Relaxed crystal structures

LuMgNi2P2 (P63/mmc), relaxed in r2SCAN:
{"group": "P6_3/mmc", "cell": {"a": 3.771, "c": 14.691}, "sites": [["Lu", "2a", 0, 0, 0], ["Mg", "2b", 0, 0, 0.25], ["Ni", "4f", "1/3", "2/3", 0.1391], ["P", "4f", "1/3", "2/3", 0.6228]]}

MgNiAl2 (Cmcm), relaxed in r2SCAN:
{"group": "Cmcm", "cell": {"a": 3.881, "b": 9.051, "c": 7.084}, "sites": [["Ni", "4c", 0, 0.7759, 0.25], ["Mg", "4c", 0, 0.0604, 0.25], ["Al", "8f", 0, 0.3478, 0.0574]]}

MgTi3Ni2B4 (Pmmm), relaxed in PBE:
{"group": "Pmmm", "cell": {"a": 3.222, "b": 3.024, "c": 11.031}, "sites": [["Mg", "1a", 0, 0, 0], ["Ni", "2t", 0.5, 0.5, 0.1381], ["Ti", "2q", 0, 0, 0.2694], ["Ti", "1g", 0, 0.5, 0.5], ["B", "2t", 0.5, 0.5, 0.3387], ["B", "2s", 0.5, 0, 0.4199]]}

MgV3Ni2B4 (Pmmm), relaxed in PBE:
{"group": "Pmmm", "cell": {"a": 3.038, "b": 2.958, "c": 11.22}, "sites": [["Mg", "1a", 0, 0, 0], ["Ni", "2t", 0.5, 0.5, 0.1517], ["V", "2q", 0, 0, 0.2796], ["V", "1g", 0, 0.5, 0.5], ["B", "2t", 0.5, 0.5, 0.3411], ["B", "2s", 0.5, 0, 0.4221]]}

Sc3MgNi2B4 (Pmmm), relaxed in PBE:
{"group": "Pmmm", "cell": {"a": 3.451, "b": 3.13, "c": 11.266}, "sites": [["Mg", "1a", 0, 0, 0], ["Ni", "2t", 0.5, 0.5, 0.1297], ["Sc", "2q", 0, 0, 0.2574], ["Sc", "1g", 0, 0.5, 0.5], ["B", "2t", 0.5, 0.5, 0.3412], ["B", "2s", 0.5, 0, 0.4191]]}

MgNb3Ni2B4 (Pmmm), relaxed in PBE:
{"group": "Pmmm", "cell": {"a": 3.292, "b": 3.082, "c": 11.425}, "sites": [["Mg", "1a", 0, 0, 0], ["Ni", "2t", 0.5, 0.5, 0.1436], ["Nb", "2q", 0, 0, 0.2691], ["Nb", "1g", 0, 0.5, 0.5], ["B", "2t", 0.5, 0.5, 0.3391], ["B", "2s", 0.5, 0, 0.4187]]}

MgTi3Ni2B4 (Pmmm), relaxed in r2SCAN:
{"group": "Pmmm", "cell": {"a": 3.211, "b": 3.013, "c": 10.932}, "sites": [["Mg", "1a", 0, 0, 0], ["Ni", "2t", 0.5, 0.5, 0.1363], ["Ti", "2q", 0, 0, 0.2678], ["Ti", "1g", 0, 0.5, 0.5], ["B", "2t", 0.5, 0.5, 0.3373], ["B", "2s", 0.5, 0, 0.4194]]}

LiMgNi2B2 (P6222), no spin, relaxed in r2SCAN:
{"group": "P6_222", "cell": {"a": 4.826, "c": 9.017}, "sites": [["Mg", "3a", 0, 0, 0], ["Ni", "6f", 0.5, 0, 0.2062], ["Li", "3d", 0.5, 0, 0.5], ["B", "6i", 0.3935, 0.787, 0]]}

MgCoNi2B2 (P6222), relaxed in r2SCAN:
{"group": "P6_222", "cell": {"a": 4.831, "c": 8.686}, "sites": [["Mg", "3a", 0, 0, 0], ["Ni", "6f", 0.5, 0, 0.2042], ["Co", "3d", 0.5, 0, 0.5], ["B", "6i", 0.3813, 0.7626, 0]]}

MgCo2Ni2B4 (P-4m2), relaxed in PBE:
{"group": "P-4m2", "cell": {"a": 4.982, "c": 6.782}, "sites": [["Mg", "1b", 0.5, 0.5, 0], ["Mg", "1d", 0, 0, 0.5], ["Co", "4j", 0.2451, 0, 0.8604], ["Ni", "4k", 0.251, 0.5, 0.6391], ["B", "4j", 0.3228, 0, 0.1523], ["B", "4k", 0.173, 0.5, 0.338]]}

MgCo2NiB2 (P6222), relaxed in r2SCAN:
{"group": "P6_222", "cell": {"a": 4.823, "c": 8.66}, "sites": [["Mg", "3a", 0, 0, 0], ["Co", "6f", 0.5, 0, 0.204], ["Ni", "3d", 0.5, 0, 0.5], ["B", "6i", 0.3881, 0.7762, 0]]}

MgCoNi2B2 (P62), relaxed in r2SCAN:
{"group": "P6_2", "cell": {"a": 4.832, "c": 8.673}, "sites": [["Mg", "3a", 0, 0, 0], ["Co", "3b", 0.5, 0, 0.2027], ["Ni", "3b", 0.5, 0, 0.7913], ["Ni", "3b", 0.5, 0, 0.4981], ["B", "6c", 0.3781, 0.7735, -0.0006]]}

MgTiNi2Si2 (P21/m), relaxed in r2SCAN:
{"group": "P2_1/m", "cell": {"a": 6.136, "b": 3.824, "c": 6.874, "beta": 88.21}, "sites": [["Ti", "2e", 0.0079, 0.25, 0.6933], ["Mg", "2e", 0.5098, 0.25, 0.8099], ["Ni", "2e", 0.1734, 0.25, 0.067], ["Ni", "2e", 0.6518, 0.25, 0.4344], ["Si", "2e", 0.8008, 0.25, 0.1109], ["Si", "2e", 0.2708, 0.25, 0.3916]]}

ScMgNi2Al4 (Amm2), relaxed in r2SCAN:
{"group": "Amm2", "cell": {"a": 6.783, "b": 3.954, "c": 9.327}, "sites": [["Mg", "2a", 0, 0, 0.06], ["Ni", "2a", 0, 0, 0.7829], ["Sc", "2b", 0.5, 0, 0.9313], ["Ni", "2b", 0.5, 0, 0.2094], ["Al", "4c", 0.1961, 0, 0.3439], ["Al", "4c", 0.3016, 0, 0.6432]]}

Mg2Ni3P (R-3m), relaxed in r2SCAN:
{"group": "R-3m", "cell": {"a": 4.932, "c": 10.767}, "sites": [["Mg", "6c", 0, 0, 0.3742], ["Ni", "9d", 0.5, 0, 0.5], ["P", "3a", 0, 0, 0]]}

Sc3MgNi2Si4 (Cm), relaxed in r2SCAN:
{"group": "Cm", "cell": {"a": 9.641, "b": 3.994, "c": 9.411, "beta": 117.84}, "sites": [["Mg", "2a", 0, 0, 0.327], ["Sc", "2a", -0.0068, 0, 0.6673], ["Sc", "2a", 0.1847, 0, 0.1087], ["Sc", "2a", 0.814, 0, 0.8952], ["Ni", "2a", 0.2725, 0, 0.6441], ["Ni", "2a", 0.7212, 0, 0.3558], ["Si", "2a", 0.3508, 0, 0.4379], ["Si", "2a", 0.6436, 0, 0.5672], ["Si", "2a", 0.4841, 0, 0.1181], ["Si", "2a", 0.516, 0, 0.8802]]}
